Relaxed structures from a DFT study of the MnP-type NiSi(010) / 3.5 F atoms per nm² / MnP-type NiSi(010) junction

They can include metastable forms and reference structures, such as a clean host or a free molecule. Learned potentials proposed many of the starting structures, and made any amorphous part.

The stack (2 F, 56 Ni and 56 Si atoms), relaxed in r2SCAN under constraints:
114
Lattice="7.5598 0 0 0.6485 7.5319 0 0 0 36" pbc="T T F"
Si 1.579 0.156 6.5
Si 6.043 0.783 6.5
Ni 2.607 2.285 6.5
Ni 0.377 3.708 6.5
Si 5.683 3.922 6.5
Si 2.587 4.549 6.5
Ni 6.711 6.051 6.5
Ni 4.481 7.474 6.5
Ni 0 0 8.172
Si 4.123 1.502 8.172
Si 1.027 2.13 8.172
Ni 6.333 2.343 8.172
Ni 4.104 3.766 8.172
Si 0.668 5.268 8.172
Si 5.131 5.896 8.172
Ni 2.878 6.109 8.172
Si 1.579 0.156 9.844
Si 6.043 0.783 9.844
Ni 2.607 2.285 9.844
Ni 0.377 3.708 9.844
Si 5.683 3.922 9.844
Si 2.587 4.549 9.844
Ni 6.711 6.051 9.844
Ni 4.481 7.474 9.844
Ni 0.002 0.008 11.529
Si 4.145 1.515 11.486
Si 0.994 2.125 11.488
Ni 6.311 2.354 11.535
Ni 4.098 3.774 11.52
Si 0.662 5.275 11.504
Si 5.158 5.866 11.507
Ni 2.878 6.105 11.507
Ni 2.573 2.31 13.13
Ni 4.522 7.453 13.077
Si 1.6 0.127 13.225
Si 6.12 0.779 13.248
Ni 0.336 3.715 13.176
Si 5.667 3.954 13.244
Si 2.543 4.545 13.177
Ni 6.747 6.046 13.219
Si 4.176 1.641 14.556
Si 1.015 2.226 14.764
Si 5.136 5.917 14.83
Ni 2.81 6.051 14.767
Ni 4.075 3.804 14.896
Ni 0.674 7.5 14.941
Ni 6.296 2.311 15.042
Si 0.619 5.199 14.983
F 3.501 0.837 15.748
Si 6.217 0.712 16.797
Ni 0.754 1.447 16.797
Ni 0.337 3.771 16.793
Si 2.62 3.829 16.796
Si 5.593 3.765 16.798
Ni 4.132 5.496 16.797
Ni 6.699 6.023 16.794
Si 2.047 6.823 16.796
F 3.53 0.826 17.847
Ni 6.303 2.313 18.555
Si 0.616 5.196 18.608
Ni 4.075 3.803 18.698
Ni 0.674 7.499 18.65
Si 1.022 2.226 18.826
Si 5.134 5.914 18.768
Ni 2.807 6.048 18.825
Si 4.183 1.641 19.044
Si 6.129 0.78 20.349
Si 1.602 0.119 20.371
Ni 0.337 3.715 20.417
Si 5.667 3.95 20.354
Si 2.55 4.547 20.424
Ni 6.747 6.047 20.376
Ni 2.576 2.311 20.462
Ni 4.522 7.452 20.522
Ni 0.008 0.004 22.073
Si 4.149 1.518 22.106
Si 0.999 2.123 22.104
Ni 6.318 2.353 22.067
Ni 4.103 3.773 22.087
Si 0.664 5.273 22.089
Si 5.165 5.864 22.091
Ni 2.883 6.1 22.102
Ni 4.492 7.473 23.738
Si 1.581 0.154 23.753
Si 6.055 0.786 23.752
Ni 2.61 2.281 23.754
Ni 0.377 3.703 23.758
Si 5.686 3.922 23.76
Si 2.584 4.546 23.76
Ni 6.722 6.049 23.764
Ni 0.004 -0.001 25.425
Si 4.127 1.502 25.425
Si 1.031 2.129 25.425
Ni 6.337 2.342 25.425
Ni 4.108 3.765 25.425
Si 0.671 5.267 25.425
Si 5.135 5.895 25.425
Ni 2.881 6.108 25.425
Si 1.583 0.155 27.097
Si 6.046 0.782 27.097
Ni 2.61 2.284 27.097
Ni 0.381 3.707 27.097
Si 5.687 3.921 27.097
Si 2.591 4.548 27.097
Ni 6.714 6.05 27.097
Ni 4.485 7.473 27.097
Ni 0.004 -0.001 28.769
Si 4.127 1.502 28.769
Si 1.031 2.129 28.769
Ni 6.337 2.342 28.769
Ni 4.108 3.765 28.769
Si 0.671 5.267 28.769
Si 5.135 5.895 28.769
Ni 2.881 6.108 28.769

The stack (2 F, 54 Ni and 54 Si atoms), relaxed in r2SCAN under constraints:
110
Lattice="7.5598 0 0 0.6485 7.5319 0 0 0 36" pbc="T T F"
Si 1.579 0.156 6.5
Si 6.043 0.783 6.5
Ni 2.607 2.285 6.5
Ni 0.377 3.708 6.5
Si 5.683 3.922 6.5
Si 2.587 4.549 6.5
Ni 6.711 6.051 6.5
Ni 4.481 7.474 6.5
Ni 0 0 8.172
Si 4.123 1.502 8.172
Si 1.027 2.13 8.172
Ni 6.333 2.343 8.172
Ni 4.104 3.766 8.172
Si 0.668 5.268 8.172
Si 5.131 5.896 8.172
Ni 2.878 6.109 8.172
Si 1.579 0.156 9.844
Si 6.043 0.783 9.844
Ni 2.607 2.285 9.844
Ni 0.377 3.708 9.844
Si 5.683 3.922 9.844
Si 2.587 4.549 9.844
Ni 6.711 6.051 9.844
Ni 4.481 7.474 9.844
Ni 0.003 0.009 11.521
Si 4.121 1.492 11.522
Si 1.006 2.117 11.495
Ni 6.317 2.342 11.526
Ni 4.101 3.765 11.501
Si 0.69 5.284 11.482
Si 5.128 5.888 11.5
Ni 2.882 6.121 11.52
Ni 2.571 2.312 13.143
Ni 0.376 3.724 13.126
Ni 6.742 6.033 13.118
Si 1.565 0.142 13.247
Si 6.032 0.757 13.184
Si 5.697 3.949 13.182
Si 2.619 4.543 13.178
Ni 4.487 7.474 13.204
Ni 7.478 0.033 14.832
Si 3.912 1.557 14.804
Si 0.926 2.133 14.761
Ni 4.176 3.786 14.845
Si 0.765 5.301 14.817
Ni 2.939 6.063 14.766
Ni 6.211 2.252 14.921
Si 5.214 5.929 14.862
F 2.849 1.011 15.943
Ni 0.511 3.655 16.399
Si 5.795 3.916 16.518
Si 2.693 4.464 16.475
Ni 6.833 6.008 16.486
Si 6.104 0.743 16.654
F 4.609 0.956 17.313
Si 1.338 2.232 18.044
Ni 0.142 0.035 18.087
Ni 6.69 2.395 18.142
Ni 4.231 3.737 18.121
Si 0.822 5.274 18.076
Si 5.201 5.847 18.084
Ni 2.972 6.067 18.16
Si 1.801 0.214 19.636
Si 6.202 0.806 19.705
Si 5.841 3.861 19.703
Ni 6.829 6.043 19.725
Ni 2.789 2.293 19.773
Ni 0.531 3.75 19.809
Si 2.719 4.521 19.751
Ni 4.677 7.407 19.756
Ni 0.164 0.029 21.343
Si 4.307 1.49 21.326
Si 1.198 2.118 21.368
Ni 6.511 2.349 21.428
Ni 4.273 3.76 21.387
Si 0.833 5.316 21.39
Si 5.271 5.885 21.381
Ni 3.021 6.117 21.391
Si 1.743 0.17 23.026
Si 6.203 0.781 23.042
Ni 2.782 2.285 23.031
Ni 0.55 3.719 23.036
Si 5.851 3.937 23.043
Si 2.751 4.552 23.043
Ni 6.875 6.059 23.04
Ni 4.649 7.482 23.028
Ni 0.168 0.012 24.701
Si 4.291 1.514 24.701
Si 1.195 2.142 24.701
Ni 6.501 2.355 24.701
Ni 4.272 3.778 24.701
Si 0.835 5.28 24.701
Si 5.299 5.908 24.701
Ni 3.045 6.121 24.701
Si 1.747 0.167 26.373
Si 6.211 0.795 26.373
Ni 2.774 2.297 26.373
Ni 0.545 3.72 26.373
Si 5.851 3.933 26.373
Si 2.755 4.561 26.373
Ni 6.878 6.063 26.373
Ni 4.649 7.486 26.373
Ni 0.168 0.012 28.045
Si 4.291 1.514 28.045
Si 1.195 2.142 28.045
Ni 6.501 2.355 28.045
Ni 4.272 3.778 28.045
Si 0.835 5.28 28.045
Si 5.299 5.908 28.045
Ni 3.045 6.121 28.045

The stack (2 F, 55 Ni and 55 Si atoms), relaxed in r2SCAN under constraints:
112
Lattice="7.5598 0 0 0.6485 7.5319 0 0 0 36" pbc="T T F"
Si 1.579 0.156 6.5
Si 6.043 0.783 6.5
Ni 2.607 2.285 6.5
Ni 0.377 3.708 6.5
Si 5.683 3.922 6.5
Si 2.587 4.549 6.5
Ni 6.711 6.051 6.5
Ni 4.481 7.474 6.5
Ni 0 0 8.172
Si 4.123 1.502 8.172
Si 1.027 2.13 8.172
Ni 6.333 2.343 8.172
Ni 4.104 3.766 8.172
Si 0.668 5.268 8.172
Si 5.131 5.896 8.172
Ni 2.878 6.109 8.172
Si 1.579 0.156 9.844
Si 6.043 0.783 9.844
Ni 2.607 2.285 9.844
Ni 0.377 3.708 9.844
Si 5.683 3.922 9.844
Si 2.587 4.549 9.844
Ni 6.711 6.051 9.844
Ni 4.481 7.474 9.844
Ni 7.554 0.005 11.514
Si 4.133 1.496 11.503
Si 1.015 2.124 11.502
Ni 6.334 2.359 11.511
Ni 4.107 3.772 11.517
Si 0.673 5.253 11.523
Si 5.124 5.901 11.502
Ni 2.867 6.101 11.527
Ni 2.608 2.263 13.133
Ni 6.722 6.075 13.137
Si 1.565 0.097 13.209
Si 6.009 0.81 13.186
Si 5.722 3.968 13.177
Si 2.594 4.533 13.22
Ni 4.467 7.463 13.187
Ni 0.405 3.707 13.257
Si 0.969 2 14.698
Ni 4.148 3.869 14.737
Si 4.146 1.528 14.777
Ni 8.124 7.519 14.824
Ni 6.359 2.384 14.867
Si 0.579 5.267 14.872
Si 5.205 5.994 14.888
Ni 2.822 6.085 14.913
F 1.817 1.857 16.059
Ni 6.872 6.099 16.605
Si 6.203 0.868 16.703
Ni 4.634 2.509 16.704
Si 3.694 4.94 16.73
Ni 4.656 7.408 16.651
Si 6.412 3.88 16.758
Si 1.643 6.581 16.794
F 1.431 3.537 17.506
Ni 0.065 0.212 18.453
Si 5.395 6.052 18.472
Ni 3.069 6.276 18.519
Si 4.044 1.551 18.588
Si 0.968 2.426 18.615
Ni 6.316 2.443 18.577
Ni 4.155 3.927 18.704
Si 1.609 0.228 20.128
Si 2.535 4.714 20.125
Ni 3.861 0.017 20.238
Si 6.046 0.868 20.186
Ni 2.601 2.396 20.194
Si 5.803 4.078 20.196
Ni 6.784 6.166 20.285
Ni 0.418 3.763 20.379
Ni 0.041 0.115 21.845
Ni 4.134 3.888 21.802
Si 4.158 1.61 21.855
Si 1.06 2.185 21.884
Ni 6.345 2.425 21.905
Si 0.744 5.402 21.862
Si 5.171 5.998 21.872
Ni 2.925 6.223 21.88
Ni 3.866 0.04 23.539
Si 1.612 0.259 23.523
Si 6.068 0.871 23.537
Ni 2.65 2.384 23.531
Ni 0.419 3.811 23.503
Si 5.707 4.023 23.505
Si 2.639 4.644 23.518
Ni 6.753 6.148 23.535
Ni 0.036 0.1 25.192
Si 4.159 1.603 25.192
Si 1.063 2.23 25.192
Ni 6.369 2.443 25.192
Ni 4.14 3.866 25.192
Si 0.703 5.369 25.192
Si 5.167 5.996 25.192
Ni 2.913 6.209 25.192
Ni 3.868 0.043 26.864
Si 1.615 0.256 26.864
Si 6.078 0.883 26.864
Ni 2.642 2.386 26.864
Ni 0.413 3.809 26.864
Si 5.719 4.022 26.864
Si 2.623 4.649 26.864
Ni 6.746 6.152 26.864
Ni 0.036 0.1 28.536
Si 4.159 1.603 28.536
Si 1.063 2.23 28.536
Ni 6.369 2.443 28.536
Ni 4.14 3.866 28.536
Si 0.703 5.369 28.536
Si 5.167 5.996 28.536
Ni 2.913 6.209 28.536

The stack (2 F, 54 Ni and 54 Si atoms), relaxed in r2SCAN under constraints:
110
Lattice="7.5598 0 0 0.6485 7.5319 0 0 0 36" pbc="T T F"
Si 1.579 0.156 6.5
Si 6.043 0.783 6.5
Ni 2.607 2.285 6.5
Ni 0.377 3.708 6.5
Si 5.683 3.922 6.5
Si 2.587 4.549 6.5
Ni 6.711 6.051 6.5
Ni 4.481 7.474 6.5
Ni 0 0 8.172
Si 4.123 1.502 8.172
Si 1.027 2.13 8.172
Ni 6.333 2.343 8.172
Ni 4.104 3.766 8.172
Si 0.668 5.268 8.172
Si 5.131 5.896 8.172
Ni 2.878 6.109 8.172
Si 1.579 0.156 9.844
Si 6.043 0.783 9.844
Ni 2.607 2.285 9.844
Ni 0.377 3.708 9.844
Si 5.683 3.922 9.844
Si 2.587 4.549 9.844
Ni 6.711 6.051 9.844
Ni 4.481 7.474 9.844
Ni 7.558 0 11.506
Si 4.122 1.502 11.506
Si 1.021 2.127 11.508
Ni 6.325 2.347 11.524
Ni 4.098 3.773 11.514
Si 0.679 5.27 11.507
Si 5.126 5.889 11.504
Ni 2.876 6.112 11.514
Si 1.584 0.134 13.182
Si 6.037 0.756 13.159
Ni 2.613 2.296 13.153
Ni 0.378 3.72 13.169
Si 5.666 3.95 13.193
Si 2.59 4.567 13.206
Ni 6.707 6.041 13.162
Ni 4.481 7.461 13.175
Ni 7.553 0.002 14.835
Si 4.146 1.522 14.803
Si 1.013 2.088 14.779
Ni 6.325 2.34 14.767
Ni 4.113 3.783 14.905
Si 0.637 5.283 14.861
Si 5.13 5.914 14.893
Ni 2.875 6.113 14.923
Ni 3.859 0.012 16.436
Ni 2.624 2.272 16.414
Ni 0.413 3.61 16.385
Si 2.523 4.486 16.424
Ni 6.682 5.998 16.428
Si 1.62 0.19 16.489
Si 6.013 0.789 16.469
Si 5.734 3.908 16.506
Ni 0.07 0.185 18.106
Si 4.118 1.599 18.11
Si 1.069 2.198 18.109
Ni 6.322 2.428 18.109
F 2.949 5.038 18.111
F 7.825 5.787 18.109
Si 1.62 0.187 19.727
Si 6.013 0.786 19.748
Si 5.736 3.905 19.716
Ni 3.858 0.01 19.782
Ni 2.623 2.271 19.804
Ni 0.412 3.605 19.836
Si 2.522 4.482 19.794
Ni 6.682 5.996 19.791
Ni 4.113 3.781 21.313
Si 5.127 5.907 21.32
Ni 2.873 6.11 21.297
Ni 7.553 0 21.383
Si 4.151 1.52 21.411
Si 1.013 2.076 21.434
Si 0.643 5.282 21.351
Ni 6.325 2.338 21.453
Si 1.584 0.129 23.039
Ni 0.381 3.714 23.036
Si 5.666 3.941 23.029
Si 2.593 4.562 23.018
Ni 6.709 6.036 23.043
Ni 4.484 7.456 23.033
Si 6.041 0.754 23.063
Ni 2.617 2.29 23.055
Si 4.123 1.498 24.706
Si 1.027 2.125 24.706
Ni 6.333 2.338 24.706
Ni 4.103 3.761 24.706
Si 0.667 5.264 24.706
Si 5.131 5.891 24.706
Ni 2.877 6.104 24.706
Ni 0.648 7.527 24.706
Si 1.579 0.151 26.378
Si 6.042 0.778 26.378
Ni 2.606 2.28 26.378
Ni 0.377 3.703 26.378
Si 5.683 3.917 26.378
Si 2.587 4.544 26.378
Ni 6.71 6.046 26.378
Ni 4.481 7.469 26.378
Si 4.123 1.498 28.05
Si 1.027 2.125 28.05
Ni 6.333 2.338 28.05
Ni 4.103 3.761 28.05
Si 0.667 5.264 28.05
Si 5.131 5.891 28.05
Ni 2.877 6.104 28.05
Ni 0.648 7.527 28.05

The stack (2 F, 57 Ni and 57 Si atoms), relaxed in r2SCAN under constraints:
116
Lattice="7.5598 0 0 0.6485 7.5319 0 0 0 36" pbc="T T F"
Si 1.579 0.156 6.5
Si 6.043 0.783 6.5
Ni 2.607 2.285 6.5
Ni 0.377 3.708 6.5
Si 5.683 3.922 6.5
Si 2.587 4.549 6.5
Ni 6.711 6.051 6.5
Ni 4.481 7.474 6.5
Ni 0 0 8.172
Si 4.123 1.502 8.172
Si 1.027 2.13 8.172
Ni 6.333 2.343 8.172
Ni 4.104 3.766 8.172
Si 0.668 5.268 8.172
Si 5.131 5.896 8.172
Ni 2.878 6.109 8.172
Si 1.579 0.156 9.844
Si 6.043 0.783 9.844
Ni 2.607 2.285 9.844
Ni 0.377 3.708 9.844
Si 5.683 3.922 9.844
Si 2.587 4.549 9.844
Ni 6.711 6.051 9.844
Ni 4.481 7.474 9.844
Ni 7.543 0.011 11.515
Si 4.154 1.503 11.499
Si 1.019 2.124 11.511
Ni 6.332 2.362 11.513
Ni 4.121 3.756 11.482
Si 0.63 5.267 11.527
Si 5.131 5.919 11.533
Ni 2.866 6.102 11.542
Si 2.57 4.41 13.055
Si 1.577 0.146 13.166
Si 6.079 0.84 13.227
Ni 2.631 2.228 13.162
Ni 0.366 3.699 13.208
Si 5.674 3.99 13.194
Ni 6.688 6.09 13.209
Ni 4.514 7.523 13.193
Ni 2.72 5.908 14.572
Si 4.259 1.711 14.843
Ni 0.681 7.517 14.794
Si 1.125 2.086 14.91
Ni 6.405 2.46 14.87
Si 4.955 6.093 14.937
Ni 4.219 3.907 14.968
Si 0.476 5.239 14.992
Ni 2.658 0.373 15.518
Si 2.436 4.51 16.262
Ni 6.543 6.477 16.425
Si 6.689 1.019 16.615
Ni 0.476 3.434 16.611
Si 5.967 4.412 16.559
Ni 2.899 2.452 16.691
Si 4.244 0.404 17.228
Ni 5.266 2.535 17.344
Si 1.35 1.015 17.376
F 3.118 5.365 17.619
F 0.913 6.231 17.825
Si 6.858 1.931 18.949
Ni 6.628 4.159 18.908
Si 3.747 2.588 19.013
Ni 1.486 2.714 18.988
Ni 2.74 0.468 19.103
Ni 5.487 6.569 19.056
Si 7.655 6.17 19.24
Si 3.402 5.798 19.296
Ni 6.56 0.379 20.629
Si 0.769 4.223 20.568
Si 4.322 0.624 20.704
Si 1.19 1.201 20.659
Ni 5.331 2.692 20.725
Ni 3.037 4.093 20.67
Si 5.286 4.925 20.65
Ni 1.795 6.455 20.757
Ni 2.695 0.411 22.35
Ni 6.796 4.172 22.339
Si 3.362 5.657 22.349
Ni 5.558 6.513 22.337
Si 6.833 1.898 22.351
Si 3.715 2.546 22.359
Ni 1.458 2.759 22.358
Si 7.787 6.289 22.371
Ni 6.523 0.345 24.027
Si 4.271 0.564 24.015
Si 1.172 1.191 24.018
Ni 5.304 2.689 24.015
Ni 3.067 4.112 24.029
Si 0.809 4.331 24.017
Si 5.277 4.953 24.015
Ni 1.844 6.455 23.999
Ni 2.692 0.408 25.685
Si 6.815 1.911 25.685
Si 3.719 2.538 25.685
Ni 1.465 2.751 25.685
Ni 6.796 4.174 25.685
Si 3.359 5.676 25.685
Si 7.823 6.304 25.685
Ni 5.569 6.517 25.685
Ni 6.524 0.35 27.357
Si 4.271 0.564 27.357
Si 1.175 1.191 27.357
Ni 5.298 2.693 27.357
Ni 3.069 4.116 27.357
Si 0.815 4.33 27.357
Si 5.279 4.957 27.357
Ni 1.842 6.459 27.357
Ni 2.692 0.408 29.029
Si 6.815 1.911 29.029
Si 3.719 2.538 29.029
Ni 1.465 2.751 29.029
Ni 6.796 4.174 29.029
Si 3.359 5.676 29.029
Si 7.823 6.304 29.029
Ni 5.569 6.517 29.029

One of the parted halves (1 F, 26 Ni and 26 Si atoms), relaxed in r2SCAN with the first 24 atoms held:
53
Lattice="7.5598 0 0 0.6485 7.5319 0 0 0 36" pbc="T T F"
Si 1.579 0.156 6.5
Si 6.043 0.783 6.5
Ni 2.607 2.285 6.5
Ni 0.377 3.708 6.5
Si 5.683 3.922 6.5
Si 2.587 4.549 6.5
Ni 6.711 6.051 6.5
Ni 4.481 7.474 6.5
Ni 0 0 8.172
Si 4.123 1.502 8.172
Si 1.027 2.13 8.172
Ni 6.333 2.343 8.172
Ni 4.104 3.766 8.172
Si 0.668 5.268 8.172
Si 5.131 5.896 8.172
Ni 2.878 6.109 8.172
Si 1.579 0.156 9.844
Si 6.043 0.783 9.844
Ni 2.607 2.285 9.844
Ni 0.377 3.708 9.844
Si 5.683 3.922 9.844
Si 2.587 4.549 9.844
Ni 6.711 6.051 9.844
Ni 4.481 7.474 9.844
Ni 7.56 0.022 11.524
Si 4.106 1.494 11.518
Si 1.041 2.126 11.526
Ni 6.327 2.34 11.505
Ni 4.101 3.752 11.503
Si 0.682 5.275 11.494
Si 5.104 5.899 11.489
Ni 2.867 6.119 11.521
Si 5.725 3.948 13.135
Si 2.583 4.485 13.12
Ni 6.715 6.065 13.066
Si 1.572 0.152 13.227
Si 6.007 0.797 13.192
Ni 0.399 3.707 13.155
Ni 4.462 7.488 13.199
Ni 2.597 2.243 13.262
Ni 7.483 0.017 14.714
Si 5.13 5.934 14.749
Ni 2.876 6.014 14.676
Ni 6.245 2.38 14.802
Ni 4.148 3.779 14.772
Si 0.691 5.336 14.8
Si 4.149 1.514 14.868
Si 0.924 2.02 14.863
Si 2.439 4.059 16.086
Ni 0.339 3.625 16.21
Ni 6.722 6.019 16.229
F 3.757 0.956 16.335
Si 5.729 4.058 16.351

One of the parted halves (1 F, 28 Ni and 28 Si atoms), relaxed in r2SCAN with the first 24 atoms held:
57
Lattice="7.5598 0 0 0.6485 7.5319 0 0 0 36" pbc="T T F"
Si 4.088 1.479 24.635
Si 0.992 2.107 24.635
Ni 6.298 2.32 24.635
Ni 4.069 3.743 24.635
Si 0.632 5.245 24.635
Si 5.096 5.873 24.635
Ni 2.842 6.086 24.635
Ni 8.173 7.509 24.635
Si 1.544 0.133 26.307
Si 6.007 0.76 26.307
Ni 2.571 2.262 26.307
Ni 0.342 3.685 26.307
Si 5.648 3.899 26.307
Si 2.552 4.526 26.307
Ni 6.675 6.028 26.307
Ni 4.446 7.451 26.307
Si 4.088 1.479 27.979
Si 0.992 2.107 27.979
Ni 6.298 2.32 27.979
Ni 4.069 3.743 27.979
Si 0.632 5.245 27.979
Si 5.096 5.873 27.979
Ni 2.842 6.086 27.979
Ni 8.173 7.509 27.979
F 7.895 4.746 16.478
Si 0.691 5.302 17.947
Si 4.148 1.512 18.031
Si 4.996 5.824 18.039
Si 0.951 2.019 18.078
Ni 6.274 2.298 18.144
Ni 4.038 3.765 18.112
Ni 7.521 0.013 18.187
Ni 2.8 6.135 18.193
Ni 0.353 3.704 19.611
Si 5.66 3.878 19.623
Si 2.542 4.5 19.634
Ni 6.668 5.995 19.563
Si 1.572 0.166 19.683
Si 5.98 0.733 19.661
Ni 2.58 2.265 19.685
Ni 4.455 7.46 19.679
Si 4.106 1.49 21.316
Si 0.977 2.119 21.304
Ni 6.295 2.328 21.339
Ni 4.072 3.748 21.339
Si 0.625 5.245 21.281
Si 5.115 5.854 21.274
Ni 2.843 6.078 21.304
Ni 8.165 7.504 21.319
Si 1.549 0.132 22.971
Si 6.005 0.75 22.979
Ni 2.572 2.258 22.971
Ni 0.348 3.686 22.971
Si 5.657 3.912 22.984
Si 2.54 4.528 22.97
Ni 6.681 6.02 22.971
Ni 4.453 7.442 22.962

One of the parted halves (1 F, 24 Ni and 24 Si atoms), relaxed in r2SCAN with the first 24 atoms held:
49
Lattice="7.5598 0 0 0.6485 7.5319 0 0 0 36" pbc="T T F"
Si 1.579 0.156 6.5
Si 6.043 0.783 6.5
Ni 2.607 2.285 6.5
Ni 0.377 3.708 6.5
Si 5.683 3.922 6.5
Si 2.587 4.549 6.5
Ni 6.711 6.051 6.5
Ni 4.481 7.474 6.5
Ni 0 0 8.172
Si 4.123 1.502 8.172
Si 1.027 2.13 8.172
Ni 6.333 2.343 8.172
Ni 4.104 3.766 8.172
Si 0.668 5.268 8.172
Si 5.131 5.896 8.172
Ni 2.878 6.109 8.172
Si 1.579 0.156 9.844
Si 6.043 0.783 9.844
Ni 2.607 2.285 9.844
Ni 0.377 3.708 9.844
Si 5.683 3.922 9.844
Si 2.587 4.549 9.844
Ni 6.711 6.051 9.844
Ni 4.481 7.474 9.844
Ni 7.548 0.007 11.494
Si 4.131 1.484 11.537
Si 1.016 2.12 11.498
Ni 6.327 2.345 11.496
Ni 4.107 3.769 11.518
Si 0.652 5.284 11.509
Si 5.132 5.906 11.526
Ni 2.882 6.118 11.506
Ni 2.596 2.278 13.138
Ni 0.372 3.706 13.137
Si 2.547 4.526 13.136
Si 1.61 0.186 13.156
Si 6.049 0.771 13.198
Si 5.706 3.937 13.186
Ni 6.687 6.041 13.202
Ni 4.514 7.482 13.254
Ni 4.053 3.814 14.624
Ni 2.842 6.121 14.629
Ni 0.02 0.024 14.665
Ni 6.31 2.378 14.701
Si 0.758 5.311 14.738
Si 4.175 1.601 14.782
Si 0.98 2.074 14.78
Si 5.065 5.842 14.869
F 5.659 6.148 16.334

One of the parted halves (1 F, 30 Ni and 30 Si atoms), relaxed in r2SCAN with the first 24 atoms held:
61
Lattice="7.5598 0 0 0.6485 7.5319 0 0 0 36" pbc="T T F"
Si 4.088 1.479 24.635
Si 0.992 2.107 24.635
Ni 6.298 2.32 24.635
Ni 4.069 3.743 24.635
Si 0.632 5.245 24.635
Si 5.096 5.873 24.635
Ni 2.842 6.086 24.635
Ni 8.173 7.509 24.635
Si 1.544 0.133 26.307
Si 6.007 0.76 26.307
Ni 2.571 2.262 26.307
Ni 0.342 3.685 26.307
Si 5.648 3.899 26.307
Si 2.552 4.526 26.307
Ni 6.675 6.028 26.307
Ni 4.446 7.451 26.307
Si 4.088 1.479 27.979
Si 0.992 2.107 27.979
Ni 6.298 2.32 27.979
Ni 4.069 3.743 27.979
Si 0.632 5.245 27.979
Si 5.096 5.873 27.979
Ni 2.842 6.086 27.979
Ni 8.173 7.509 27.979
F 4.103 6.683 14.618
Si 4.063 5.995 16.061
Si 2.538 4.312 16.531
Ni 0.393 3.687 16.671
Si 5.927 4.56 17.094
Ni 5.392 6.745 17.634
Si 0.966 2.014 17.947
Si 4.147 1.374 18.004
Si 0.727 5.401 17.97
Ni 7.443 0.057 18.138
Ni 6.254 2.375 18.066
Ni 4.083 3.62 18.07
Ni 2.93 6.122 18.117
Si 1.532 0.147 19.649
Si 5.947 0.731 19.64
Ni 2.555 2.223 19.619
Ni 0.401 3.699 19.639
Si 2.595 4.489 19.605
Ni 6.717 5.979 19.62
Si 5.691 3.922 19.676
Ni 4.424 7.464 19.804
Si 4.095 1.51 21.33
Si 0.995 2.109 21.295
Ni 6.306 2.327 21.328
Ni 4.07 3.749 21.302
Si 0.631 5.262 21.289
Si 5.123 5.848 21.276
Ni 2.84 6.068 21.293
Ni 8.166 7.524 21.322
Si 1.551 0.131 22.963
Si 6.008 0.753 22.976
Ni 2.573 2.267 22.974
Ni 0.352 3.689 22.965
Si 5.652 3.91 22.974
Si 2.553 4.532 22.963
Ni 6.683 6.019 22.981
Ni 4.454 7.444 22.953

One of the parted halves (2 F, 26 Ni and 26 Si atoms), relaxed in r2SCAN with the first 24 atoms held:
54
Lattice="7.5598 0 0 0.6485 7.5319 0 0 0 36" pbc="T T F"
Si 1.579 0.156 6.5
Si 6.043 0.783 6.5
Ni 2.607 2.285 6.5
Ni 0.377 3.708 6.5
Si 5.683 3.922 6.5
Si 2.587 4.549 6.5
Ni 6.711 6.051 6.5
Ni 4.481 7.474 6.5
Ni 0 0 8.172
Si 4.123 1.502 8.172
Si 1.027 2.13 8.172
Ni 6.333 2.343 8.172
Ni 4.104 3.766 8.172
Si 0.668 5.268 8.172
Si 5.131 5.896 8.172
Ni 2.878 6.109 8.172
Si 1.579 0.156 9.844
Si 6.043 0.783 9.844
Ni 2.607 2.285 9.844
Ni 0.377 3.708 9.844
Si 5.683 3.922 9.844
Si 2.587 4.549 9.844
Ni 6.711 6.051 9.844
Ni 4.481 7.474 9.844
Ni 7.556 0.019 11.522
Si 4.11 1.499 11.513
Si 1.032 2.134 11.52
Ni 6.323 2.344 11.518
Ni 4.103 3.754 11.494
Si 0.678 5.268 11.503
Si 5.111 5.894 11.495
Ni 2.867 6.113 11.518
Si 2.59 4.48 13.125
Ni 6.716 6.061 13.081
Si 1.573 0.166 13.203
Si 5.997 0.792 13.202
Ni 2.598 2.246 13.233
Ni 0.401 3.712 13.181
Si 5.707 3.94 13.168
Ni 4.463 7.491 13.179
Ni 2.888 6.047 14.647
Ni 7.496 0.017 14.704
Si 5.12 5.929 14.734
Si 0.935 2.022 14.844
Ni 6.237 2.365 14.803
Ni 4.106 3.801 14.83
Si 0.747 5.331 14.815
Si 4.111 1.541 14.869
Ni 0.381 3.628 16.166
Ni 6.736 6.018 16.192
F 3.729 0.936 16.318
Si 5.758 4.047 16.31
Si 2.506 4.245 16.323
F 2.89 4.893 17.745

One of the parted halves (28 Ni and 28 Si atoms), relaxed in r2SCAN with the first 24 atoms held:
56
Lattice="7.5598 0 0 0.6485 7.5319 0 0 0 36" pbc="T T F"
Si 4.088 1.479 24.635
Si 0.992 2.107 24.635
Ni 6.298 2.32 24.635
Ni 4.069 3.743 24.635
Si 0.632 5.245 24.635
Si 5.096 5.873 24.635
Ni 2.842 6.086 24.635
Ni 8.173 7.509 24.635
Si 1.544 0.133 26.307
Si 6.007 0.76 26.307
Ni 2.571 2.262 26.307
Ni 0.342 3.685 26.307
Si 5.648 3.899 26.307
Si 2.552 4.526 26.307
Ni 6.675 6.028 26.307
Ni 4.446 7.451 26.307
Si 4.088 1.479 27.979
Si 0.992 2.107 27.979
Ni 6.298 2.32 27.979
Ni 4.069 3.743 27.979
Si 0.632 5.245 27.979
Si 5.096 5.873 27.979
Ni 2.842 6.086 27.979
Ni 8.173 7.509 27.979
Si 4.163 1.518 18.027
Si 0.943 2.033 18.027
Si 0.707 5.282 18.025
Si 5.049 5.799 18.025
Ni 6.278 2.334 18.108
Ni 4.053 3.762 18.108
Ni 2.822 6.099 18.107
Ni 8.158 7.527 18.107
Si 1.554 0.119 19.635
Si 6.016 0.744 19.634
Ni 2.56 2.253 19.64
Ni 0.348 3.693 19.639
Si 5.659 3.887 19.635
Si 2.56 4.511 19.636
Ni 6.665 6.018 19.64
Ni 4.452 7.459 19.639
Si 4.095 1.481 21.29
Si 0.987 2.097 21.292
Ni 6.297 2.319 21.33
Ni 4.066 3.742 21.331
Si 0.639 5.247 21.291
Si 5.092 5.863 21.292
Ni 2.843 6.085 21.331
Ni 8.17 7.508 21.331
Si 1.55 0.141 22.978
Si 5.998 0.753 22.979
Ni 2.576 2.253 22.967
Ni 0.348 3.68 22.966
Si 5.654 3.907 22.978
Si 2.543 4.518 22.979
Ni 6.68 6.02 22.967
Ni 4.452 7.446 22.966
